Relaxed structures: C2/m TiO(201) on P6/mmm ZrB2(0001)

3 cells of TiO(201) on 12 of ZrB2(0001), with [1-1-2] along [5-4-10]; the film is strained by +3.7% and −4.3% in the plane and +0.7% along its normal. The learned potential PET-MAD placed the film on the substrate, for up to three pairs of terminations. DFT then relaxed up to 6 Å on each side of the interface, with the rest of the substrate held and the rest of the film rigid, and the same atoms of each slab alone.

The interface (96 B, 60 O, 60 Ti and 48 Zr atoms), relaxed in r2SCAN+rVV10:
264
Lattice="-1.5823 8.2218 0 -12.6583 0 0 0 0 40.32" pbc="T T F"
Zr -9.497 0 7.381
Zr -6.332 0 7.381
Zr -3.167 0 7.381
Zr -0.003 0 7.381
Zr -11.079 2.741 7.381
Zr -7.914 2.741 7.381
Zr -4.75 2.741 7.381
Zr -1.585 2.741 7.381
Zr -12.661 5.482 7.381
Zr -9.497 5.482 7.381
Zr -6.332 5.482 7.381
Zr -3.167 5.482 7.381
B -11.077 0.912 9.085
B -7.913 0.912 9.085
B -4.748 0.912 9.085
B -1.584 0.912 9.085
B -12.66 1.824 9.085
B -9.496 1.824 9.085
B -6.331 1.824 9.085
B -3.167 1.824 9.085
B -12.66 3.652 9.085
B -9.495 3.652 9.085
B -6.331 3.652 9.085
B -3.166 3.652 9.085
B -11.078 4.565 9.085
B -7.913 4.565 9.085
B -4.749 4.565 9.085
B -1.584 4.565 9.085
B -11.077 6.393 9.085
B -7.913 6.393 9.085
B -4.748 6.393 9.085
B -1.584 6.393 9.085
B -12.66 7.305 9.085
B -9.496 7.305 9.085
B -6.331 7.305 9.085
B -3.167 7.305 9.085
Zr -11.078 2.74 10.894
Zr -7.913 2.74 10.894
Zr -4.748 2.74 10.894
Zr -1.584 2.74 10.894
Zr -12.66 5.48 10.894
Zr -9.495 5.48 10.894
Zr -6.331 5.48 10.894
Zr -3.166 5.48 10.894
Zr -11.078 8.221 10.894
Zr -7.913 8.221 10.894
Zr -4.748 8.221 10.894
Zr -1.584 8.221 10.894
B -11.076 0.913 12.65
B -7.911 0.913 12.65
B -4.747 0.913 12.65
B -1.582 0.913 12.65
B -12.658 1.827 12.65
B -9.494 1.827 12.65
B -6.329 1.827 12.65
B -3.165 1.827 12.65
B -12.658 3.654 12.65
B -9.494 3.654 12.65
B -6.329 3.654 12.65
B -3.165 3.654 12.65
B -11.076 4.568 12.65
B -7.911 4.568 12.65
B -4.747 4.568 12.65
B -1.582 4.568 12.65
B -11.076 6.395 12.65
B -7.911 6.395 12.65
B -4.747 6.395 12.65
B -1.582 6.395 12.65
B -12.658 7.308 12.65
B -9.494 7.308 12.65
B -6.329 7.308 12.65
B -3.165 7.308 12.65
Zr -9.494 0 14.424
Zr -6.329 0 14.424
Zr -3.165 0 14.424
Zr 0 0 14.424
Zr -11.076 2.741 14.424
Zr -7.911 2.741 14.424
Zr -4.747 2.741 14.424
Zr -1.582 2.741 14.424
Zr -12.658 5.481 14.424
Zr -9.494 5.481 14.424
Zr -6.329 5.481 14.424
Zr -3.165 5.481 14.424
B -11.072 0.918 16.189
B -7.911 0.915 16.189
B -4.752 0.915 16.182
B -1.583 0.916 16.183
B -12.654 1.83 16.189
B -9.492 1.829 16.196
B -6.33 1.827 16.192
B -3.167 1.827 16.185
B -12.656 3.661 16.194
B -9.492 3.662 16.205
B -6.331 3.658 16.192
B -3.164 3.659 16.192
B -11.071 4.576 16.212
B -7.914 4.57 16.209
B -4.753 4.567 16.191
B -1.575 4.57 16.197
B -11.071 6.391 16.209
B -7.917 6.386 16.208
B -4.75 6.389 16.194
B -1.576 6.391 16.197
B -12.653 7.306 16.19
B -9.494 7.301 16.2
B -6.333 7.301 16.187
B -3.165 7.299 16.176
Zr -1.592 2.749 17.945
Zr -7.897 8.202 17.942
Zr -4.748 8.214 17.907
Zr -1.594 8.22 17.928
Zr -4.734 2.746 17.959
Zr -11.077 2.775 17.965
Zr -7.905 2.759 17.96
Zr -12.657 5.484 18.004
Zr -9.491 5.482 18.037
Zr -6.332 5.484 17.999
Zr -3.166 5.473 17.955
Zr -11.069 8.2 17.966
B -11.08 0.91 19.588
B -7.901 0.892 19.592
B -4.709 0.913 19.619
B -12.65 1.806 19.639
B -3.198 7.269 19.613
B -1.616 0.921 19.709
B -9.493 1.841 19.665
B -6.293 1.791 19.673
B -3.15 1.835 19.744
B -12.668 3.647 19.727
B -1.611 4.573 19.712
B -4.75 6.403 19.742
B -12.679 7.321 19.748
B -6.298 7.299 19.747
B -6.326 3.658 19.769
B -3.134 3.662 19.844
B -4.724 4.564 19.79
B -1.602 6.376 19.812
B -9.473 7.307 19.794
B -9.498 3.663 19.865
B -7.925 4.576 19.926
B -11.079 6.433 19.934
B -7.898 6.42 19.87
B -11.104 4.596 19.951
Ti -1.803 8.209 21.131
Ti -7.776 2.487 21.205
Ti -4.773 2.676 21.194
Ti -11.309 2.559 21.334
Ti -5.921 0.137 21.382
Ti -9.488 0.277 21.365
Ti -6.19 5.444 21.371
Ti -3.453 5.761 21.458
Ti -0.844 4.364 21.793
Ti -2.311 1.59 21.958
O -11.377 0.657 22.098
O -7.609 0.671 22.119
O -0.712 2.575 22.244
O -4.349 1.11 22.251
O -9.509 2.172 22.339
Ti -10.967 5.824 22.269
O -3.414 7.904 22.294
Ti -9.186 3.887 22.901
O -12.696 5.641 22.994
O -4.951 5.834 23.002
O -9.239 5.795 23.261
Ti -5.173 7.838 23.333
O -7.108 7.515 23.536
O -11.008 7.579 23.59
Ti -9.023 7.827 23.752
Ti -12.888 7.945 23.756
O -2.841 1.37 24.154
O -1.745 6.99 24.166
O -7.201 1.431 24.378
O -11.511 1.487 24.381
Ti -6.956 3.288 24.706
O -4.969 3.35 24.665
Ti -2.953 3.283 24.736
Ti -11.48 3.359 24.834
O -9.227 3.385 24.782
O -0.818 3.466 24.809
Ti -4.91 5.391 25.077
Ti -13.408 5.462 25.063
O -7.008 5.224 25.169
O -2.897 5.151 25.275
O -11.271 5.267 25.258
Ti -9.106 5.376 25.316
Ti -6.916 7.135 25.65
Ti -11.116 7.157 25.73
Ti -2.684 7.08 25.82
Ti -3.103 0.638 25.974
Ti -7.32 0.71 26.145
Ti -11.526 0.799 26.185
O -0.977 0.848 26.313
O -9.41 0.885 26.334
O -5.189 0.851 26.305
O -2.977 2.69 26.684
O -7.177 2.773 26.725
Ti -9.278 2.863 26.729
Ti -5.071 2.867 26.731
O -11.395 2.824 26.765
Ti -0.878 2.869 26.767
O -13.388 4.736 27.251
O -9.168 4.736 27.251
O -4.949 4.736 27.251
Ti -13.253 6.668 27.706
Ti -9.034 6.668 27.706
Ti -4.814 6.668 27.706
O -11.136 6.728 27.809
O -6.916 6.728 27.809
O -2.697 6.728 27.809
O -11.546 0.396 28.212
O -7.327 0.396 28.212
O -3.107 0.396 28.212
Ti -9.425 0.502 28.367
Ti -5.206 0.502 28.367
Ti -0.987 0.502 28.367
Ti -11.441 2.321 28.761
Ti -7.222 2.321 28.761
Ti -3.002 2.321 28.761
Ti -13.44 4.14 29.193
Ti -9.22 4.14 29.193
Ti -5.001 4.14 29.193
O -11.324 4.23 29.345
O -7.105 4.23 29.345
O -2.885 4.23 29.345
O -13.299 6.18 29.695
O -9.08 6.18 29.695
O -4.86 6.18 29.695
Ti -11.19 6.195 29.811
Ti -6.971 6.195 29.811
Ti -2.751 6.195 29.811
O -11.047 8.125 30.3
O -6.827 8.125 30.3
O -2.608 8.125 30.3
O -11.46 1.844 30.834
Ti -9.349 1.816 30.841
O -7.24 1.844 30.834
Ti -5.129 1.816 30.841
O -3.021 1.844 30.834
Ti -0.91 1.816 30.841
O -9.221 3.792 31.311
O -5.002 3.792 31.311
O -0.782 3.792 31.311
Ti -11.318 3.911 31.536
Ti -7.099 3.911 31.536
Ti -2.879 3.911 31.536
Ti -13.306 5.755 31.632
Ti -9.087 5.755 31.632
Ti -4.867 5.755 31.632
Ti -11.094 7.424 32.138
Ti -6.875 7.424 32.138
Ti -2.655 7.424 32.138
O -13.174 7.482 32.546
O -8.955 7.482 32.546
O -4.735 7.482 32.546
Ti -11.532 1.323 32.707
Ti -7.313 1.323 32.707
Ti -3.093 1.323 32.707
O -9.411 1.132 32.809
O -5.191 1.132 32.809
O -0.972 1.132 32.809
O -11.453 3.062 33.2
O -7.233 3.062 33.2
O -3.014 3.062 33.2

The strained slab of C2/m TiO(201) alone (60 O and 60 Ti atoms), relaxed in r2SCAN+rVV10:
120
Lattice="-1.5823 8.2218 0 -12.6583 0 0 0 0 25.6" pbc="T T F"
O -11.515 0.034 7.007
O -7.296 0.035 7.008
O -3.076 0.034 7.007
Ti -9.413 0.022 7.227
Ti -5.192 0.022 7.227
Ti -0.973 0.022 7.227
O -9.322 2.002 7.32
O -5.102 2.002 7.32
O -0.883 2.002 7.32
Ti -11.397 1.983 7.694
Ti -7.177 1.984 7.694
Ti -2.958 1.983 7.694
Ti -9.195 3.717 8.247
Ti -4.976 3.717 8.247
Ti -0.756 3.717 8.247
Ti -11.2 5.533 8.496
Ti -6.981 5.533 8.496
Ti -2.761 5.533 8.496
O -13.284 5.669 8.483
O -9.065 5.669 8.483
O -4.846 5.67 8.483
Ti -13.12 7.631 8.983
Ti -8.9 7.631 8.983
Ti -4.681 7.631 8.983
O -11.008 7.672 9.063
O -6.788 7.672 9.064
O -2.569 7.672 9.064
O -11.441 1.355 9.555
O -7.221 1.355 9.555
O -3.002 1.355 9.555
Ti -11.299 3.306 10.077
Ti -7.08 3.305 10.077
Ti -2.86 3.306 10.077
O -9.194 3.317 10.19
O -4.975 3.317 10.19
O -0.755 3.317 10.19
O -11.159 5.255 10.598
O -6.939 5.255 10.598
O -2.72 5.255 10.598
Ti -13.268 5.358 10.678
Ti -9.048 5.357 10.678
Ti -4.829 5.357 10.678
Ti -11.039 7.189 11.058
Ti -6.819 7.189 11.058
Ti -2.6 7.189 11.058
Ti -11.473 0.776 11.471
Ti -7.254 0.776 11.47
Ti -3.034 0.777 11.471
O -9.353 0.898 11.69
O -5.134 0.898 11.69
O -0.915 0.898 11.69
O -11.351 2.779 12.12
O -7.131 2.779 12.12
O -2.912 2.779 12.12
Ti -9.243 2.859 12.212
Ti -5.023 2.859 12.212
Ti -0.804 2.859 12.212
O -13.308 4.782 12.636
O -9.088 4.782 12.636
O -4.869 4.782 12.636
Ti -13.173 6.714 13.091
Ti -8.954 6.714 13.091
Ti -4.734 6.714 13.091
O -11.056 6.775 13.195
O -6.836 6.775 13.195
O -2.617 6.775 13.195
O -11.466 0.443 13.597
O -7.247 0.443 13.597
O -3.027 0.443 13.597
Ti -9.345 0.549 13.752
Ti -5.126 0.549 13.752
Ti -0.907 0.549 13.752
Ti -11.361 2.367 14.146
Ti -7.142 2.367 14.146
Ti -2.922 2.367 14.146
Ti -13.36 4.187 14.578
Ti -9.14 4.187 14.578
Ti -4.921 4.187 14.578
O -11.244 4.276 14.729
O -7.025 4.276 14.729
O -2.805 4.276 14.729
O -13.219 6.227 15.08
O -9 6.227 15.08
O -4.78 6.227 15.08
Ti -11.11 6.242 15.196
Ti -6.891 6.242 15.196
Ti -2.671 6.242 15.196
O -10.967 8.171 15.685
O -6.747 8.171 15.685
O -2.528 8.171 15.685
O -11.38 1.891 16.219
Ti -9.269 1.863 16.226
O -7.161 1.891 16.219
Ti -5.049 1.863 16.226
O -2.941 1.891 16.219
Ti -0.83 1.863 16.226
O -13.36 3.838 16.696
O -9.141 3.838 16.696
O -4.922 3.838 16.696
Ti -11.238 3.957 16.921
Ti -7.019 3.957 16.921
Ti -2.799 3.957 16.921
Ti -13.226 5.801 17.017
Ti -9.007 5.801 17.017
Ti -4.787 5.801 17.017
Ti -11.014 7.47 17.523
Ti -6.795 7.47 17.523
Ti -2.575 7.47 17.523
O -13.094 7.529 17.931
O -8.875 7.529 17.931
O -4.655 7.529 17.931
Ti -11.452 1.37 18.092
Ti -7.233 1.37 18.092
Ti -3.013 1.37 18.092
O -9.331 1.179 18.195
O -5.111 1.179 18.195
O -0.892 1.179 18.195
O -11.373 3.109 18.585
O -7.153 3.109 18.585
O -2.934 3.109 18.585

The interface (96 B, 60 O, 60 Ti and 48 Zr atoms), relaxed in r2SCAN+rVV10:
264
Lattice="-1.5823 8.2218 0 -12.6583 0 0 0 0 40.32" pbc="T T F"
Zr -9.497 0 7.42
Zr -6.332 0 7.42
Zr -3.167 0 7.42
Zr -0.003 0 7.42
Zr -11.079 2.741 7.42
Zr -7.914 2.741 7.42
Zr -4.75 2.741 7.42
Zr -1.585 2.741 7.42
Zr -12.661 5.482 7.42
Zr -9.497 5.482 7.42
Zr -6.332 5.482 7.42
Zr -3.167 5.482 7.42
B -11.077 0.912 9.125
B -7.913 0.912 9.125
B -4.748 0.912 9.125
B -1.584 0.912 9.125
B -12.66 1.824 9.124
B -9.496 1.824 9.124
B -6.331 1.824 9.124
B -3.167 1.824 9.124
B -12.66 3.652 9.125
B -9.495 3.652 9.125
B -6.331 3.652 9.125
B -3.166 3.652 9.125
B -11.078 4.565 9.124
B -7.913 4.565 9.124
B -4.749 4.565 9.124
B -1.584 4.565 9.124
B -11.077 6.393 9.125
B -7.913 6.393 9.125
B -4.748 6.393 9.125
B -1.584 6.393 9.125
B -12.66 7.305 9.124
B -9.496 7.305 9.124
B -6.331 7.305 9.124
B -3.167 7.305 9.124
Zr -11.078 2.74 10.934
Zr -7.913 2.74 10.934
Zr -4.748 2.74 10.934
Zr -1.584 2.74 10.934
Zr -12.66 5.48 10.934
Zr -9.495 5.48 10.934
Zr -6.331 5.48 10.934
Zr -3.166 5.48 10.934
Zr -11.078 8.221 10.934
Zr -7.913 8.221 10.934
Zr -4.748 8.221 10.934
Zr -1.584 8.221 10.934
B -11.076 0.913 12.689
B -7.911 0.913 12.689
B -4.747 0.913 12.689
B -1.582 0.913 12.689
B -12.658 1.827 12.689
B -9.494 1.827 12.689
B -6.329 1.827 12.689
B -3.165 1.827 12.689
B -12.658 3.654 12.689
B -9.494 3.654 12.689
B -6.329 3.654 12.689
B -3.165 3.654 12.689
B -11.076 4.568 12.689
B -7.911 4.568 12.689
B -4.747 4.568 12.689
B -1.582 4.568 12.689
B -11.076 6.395 12.689
B -7.911 6.395 12.689
B -4.747 6.395 12.689
B -1.582 6.395 12.689
B -12.658 7.308 12.689
B -9.494 7.308 12.689
B -6.329 7.308 12.689
B -3.165 7.308 12.689
Zr -9.494 0 14.463
Zr -6.329 0 14.463
Zr -3.165 0 14.463
Zr 0 0 14.463
Zr -11.076 2.741 14.463
Zr -7.911 2.741 14.463
Zr -4.747 2.741 14.463
Zr -1.582 2.741 14.463
Zr -12.658 5.481 14.463
Zr -9.494 5.481 14.463
Zr -6.329 5.481 14.463
Zr -3.165 5.481 14.463
B -11.081 0.922 16.248
B -7.91 0.908 16.239
B -4.747 0.909 16.237
B -1.578 0.912 16.233
B -12.651 1.824 16.235
B -9.507 1.832 16.225
B -6.33 1.819 16.241
B -3.161 1.822 16.239
B -6.337 3.646 16.216
B -3.157 3.646 16.218
B -9.505 3.659 16.248
B -11.077 4.573 16.231
B -7.915 4.566 16.215
B -4.748 4.555 16.23
B -1.581 4.562 16.215
B -11.076 6.399 16.23
B -7.914 6.399 16.241
B -4.747 6.403 16.205
B -1.581 6.396 16.234
B -12.661 7.315 16.224
B -9.492 7.313 16.231
B -6.327 7.312 16.236
B -3.166 7.313 16.23
B -12.652 3.657 16.251
Zr -3.173 5.488 17.949
Zr -9.503 0.016 17.986
Zr -6.318 0.008 18.049
Zr -3.157 0.011 18.026
Zr -0.004 0.001 18.017
Zr -7.941 2.709 17.983
Zr -4.744 2.703 18.011
Zr -1.552 2.709 18
Zr -12.653 5.507 18.006
Zr -9.501 5.504 18.008
Zr -6.322 5.482 17.958
Zr -11.09 2.759 18.071
B -6.378 3.587 19.523
B -3.123 3.612 19.525
B -7.86 4.597 19.492
B -1.635 4.613 19.475
B -4.75 6.372 19.576
B -9.518 1.793 19.733
B -12.647 7.348 19.739
B -9.496 7.334 19.741
B -12.669 1.757 19.81
B -11.075 4.692 19.761
B -11.073 6.457 19.787
B -6.26 7.27 19.825
B -3.231 7.272 19.815
B -7.921 0.946 19.887
B -4.71 0.924 19.914
B -1.589 0.895 19.864
B -11.084 0.956 19.858
B -6.363 1.84 19.908
B -3.13 1.861 19.909
B -9.357 3.675 19.93
B -4.756 4.489 19.897
B -7.857 6.355 19.864
B -1.642 6.363 19.865
B -12.822 3.655 19.955
Ti -11.057 8.213 21.317
Ti -11.066 3.18 21.368
O -13.087 3.808 21.446
O -4.773 4.245 21.415
Ti -12.678 5.777 21.432
O -9.117 3.772 21.45
Ti -6.85 4.287 21.472
Ti -2.647 4.333 21.458
Ti -9.479 5.771 21.478
Ti -4.806 6.171 21.731
Ti -7.146 7.797 21.781
Ti -2.445 7.756 21.838
Ti -3.436 1.623 22.37
O -13.056 7.587 22.417
O -9.134 7.704 22.399
O -4.662 7.958 22.433
Ti -7.403 1.565 22.54
O -5.34 1.386 22.78
Ti -11.547 1.288 22.945
O -9.436 1.263 22.863
O -0.831 1.276 22.874
O -2.909 3.375 23.206
O -11.253 3.26 23.344
O -7.088 3.422 23.256
O -13.254 5.296 23.821
O -9.161 5.347 23.764
Ti -2.703 5.344 23.821
Ti -7.05 5.387 23.791
O -4.861 5.496 23.826
Ti -11.182 5.218 23.863
O -6.928 7.332 24.075
O -2.626 7.26 24.178
O -11.101 7.183 24.405
Ti -13.133 7.266 24.421
Ti -9.048 7.343 24.371
Ti -4.765 7.483 24.393
Ti -9.393 0.906 24.824
Ti -0.92 0.934 24.814
Ti -5.233 0.972 24.795
Ti -2.993 2.736 25.092
Ti -7.207 2.769 25.134
Ti -11.416 2.761 25.223
O -9.286 2.86 25.407
O -5.08 2.896 25.378
O -0.867 2.858 25.398
Ti -13.388 4.82 25.843
Ti -9.15 4.847 25.824
O -7.049 4.788 25.786
O -2.837 4.757 25.796
Ti -4.94 4.871 25.811
O -11.27 4.78 25.851
O -13.272 6.744 26.343
O -9.002 6.76 26.317
O -4.81 6.779 26.301
Ti -11.536 0.465 26.78
Ti -7.316 0.465 26.78
Ti -3.097 0.465 26.78
O -9.418 0.525 26.884
O -5.199 0.525 26.884
O -0.979 0.525 26.884
O -11.412 2.419 27.266
O -7.193 2.419 27.266
O -2.973 2.419 27.266
Ti -9.292 2.549 27.489
Ti -5.072 2.549 27.489
Ti -0.853 2.549 27.489
Ti -11.303 4.358 27.831
Ti -7.084 4.358 27.831
Ti -2.864 4.358 27.831
Ti -13.296 6.184 28.26
Ti -9.077 6.184 28.26
Ti -4.858 6.184 28.26
O -11.182 6.291 28.387
O -6.963 6.291 28.387
O -2.743 6.291 28.387
O -13.175 8.189 28.827
O -8.956 8.189 28.827
O -4.736 8.189 28.827
Ti -9.473 0.011 28.882
Ti -5.254 0.011 28.882
Ti -1.034 0.011 28.882
O -9.348 1.922 29.396
O -5.128 1.922 29.396
O -0.909 1.922 29.396
O -11.319 3.896 29.878
Ti -9.211 3.857 29.874
O -7.099 3.896 29.878
Ti -4.991 3.857 29.874
O -2.88 3.896 29.878
Ti -0.772 3.857 29.874
O -13.303 5.835 30.335
O -9.084 5.835 30.335
O -4.864 5.835 30.335
Ti -11.187 5.938 30.493
Ti -6.968 5.938 30.493
Ti -2.748 5.938 30.493
Ti -13.202 7.732 31.076
Ti -8.982 7.732 31.076
Ti -4.763 7.732 31.076
Ti -9.389 1.344 31.269
Ti -5.169 1.344 31.269
Ti -0.95 1.344 31.269
O -11.471 1.447 31.506
O -7.251 1.447 31.506
O -3.032 1.447 31.506
Ti -11.377 3.377 31.742
Ti -7.157 3.377 31.742
Ti -2.938 3.377 31.742
O -9.268 3.259 31.868
O -5.048 3.259 31.868
O -0.829 3.259 31.868
O -11.266 5.172 32.396
O -7.046 5.172 32.396
O -2.827 5.172 32.396
Ti -11.079 6.933 32.881
Ti -6.859 6.933 32.881
Ti -2.64 6.933 32.881
O -13.317 7.223 32.955
O -9.097 7.223 32.955
O -4.878 7.223 32.955

The strained slab of C2/m TiO(201) alone (60 O and 60 Ti atoms), relaxed in r2SCAN+rVV10:
120
Lattice="-1.5823 8.2218 0 -12.6583 0 0 0 0 25.6" pbc="T T F"
O -12.483 4.177 6.755
O -8.927 4.034 6.939
O -5.063 4.024 6.91
Ti -3.194 3.932 7.318
Ti -10.834 3.694 7.41
Ti -7 3.856 7.379
Ti -13.092 5.564 7.814
Ti -9.004 5.69 7.955
Ti -4.911 5.684 7.954
O -8.978 7.704 8.022
O -13.191 7.573 8.065
O -4.75 7.687 8.114
Ti -2.654 7.394 8.171
Ti -11.069 7.508 8.272
Ti -6.907 7.551 8.298
Ti -3.048 1.383 8.646
O -0.96 1.217 8.661
Ti -11.559 1.277 8.689
O -9.411 1.294 8.672
O -5.166 1.307 8.68
Ti -7.337 1.369 8.678
O -11.263 3.238 9.232
O -7.108 3.285 9.239
O -2.917 3.29 9.165
Ti -11.132 5.219 9.74
Ti -6.961 5.24 9.744
Ti -2.73 5.202 9.703
O -13.269 5.224 9.784
O -9.054 5.264 9.881
O -4.848 5.283 9.879
O -2.621 7.168 10.227
O -11.048 7.178 10.301
O -6.822 7.188 10.332
Ti -13.158 7.296 10.288
Ti -8.925 7.344 10.288
Ti -4.728 7.35 10.325
Ti -5.137 0.928 10.731
Ti -9.377 0.907 10.753
Ti -0.919 0.889 10.753
Ti -11.399 2.678 11.127
Ti -7.172 2.692 11.13
Ti -2.945 2.682 11.108
O -9.266 2.828 11.376
O -5.044 2.836 11.369
O -0.831 2.82 11.35
O -11.252 4.697 11.776
O -7.031 4.7 11.786
O -2.809 4.702 11.764
Ti -13.355 4.794 11.838
Ti -9.138 4.803 11.888
Ti -4.919 4.802 11.882
O -13.216 6.719 12.269
O -8.988 6.728 12.277
O -4.761 6.727 12.282
Ti -11.501 0.407 12.745
Ti -7.282 0.407 12.745
Ti -3.062 0.407 12.745
O -9.383 0.467 12.848
O -5.164 0.467 12.848
O -0.945 0.467 12.848
O -11.377 2.361 13.23
O -7.158 2.361 13.23
O -2.939 2.361 13.23
Ti -9.257 2.491 13.453
Ti -5.038 2.491 13.453
Ti -0.818 2.491 13.453
Ti -11.268 4.3 13.795
Ti -7.049 4.3 13.795
Ti -2.83 4.3 13.795
Ti -13.262 6.126 14.224
Ti -9.042 6.126 14.224
Ti -4.823 6.126 14.224
O -11.147 6.233 14.351
O -6.928 6.233 14.351
O -2.708 6.233 14.351
O -13.14 8.131 14.791
O -8.921 8.131 14.791
O -4.702 8.131 14.791
Ti -11.021 8.175 14.846
Ti -6.801 8.175 14.846
Ti -2.582 8.175 14.846
O -9.313 1.864 15.36
O -5.094 1.864 15.36
O -0.874 1.864 15.36
O -11.284 3.838 15.842
Ti -9.176 3.799 15.838
O -7.064 3.838 15.842
Ti -4.957 3.799 15.838
O -2.845 3.838 15.842
Ti -0.737 3.799 15.838
O -13.268 5.777 16.3
O -9.049 5.777 16.3
O -4.83 5.777 16.3
Ti -11.152 5.88 16.457
Ti -6.933 5.88 16.457
Ti -2.713 5.88 16.457
Ti -13.167 7.675 17.041
Ti -8.948 7.675 17.041
Ti -4.728 7.675 17.041
Ti -9.354 1.286 17.233
Ti -5.134 1.286 17.233
Ti -0.915 1.286 17.233
O -11.436 1.39 17.47
O -7.217 1.39 17.47
O -2.997 1.39 17.47
Ti -11.342 3.32 17.707
Ti -7.122 3.32 17.707
Ti -2.903 3.32 17.707
O -9.233 3.201 17.832
O -5.013 3.201 17.832
O -0.794 3.201 17.832
O -11.231 5.114 18.36
O -7.012 5.114 18.36
O -2.792 5.114 18.36
Ti -11.044 6.875 18.845
Ti -6.824 6.875 18.845
Ti -2.605 6.875 18.845
O -13.282 7.165 18.919
O -9.063 7.165 18.919
O -4.843 7.165 18.919
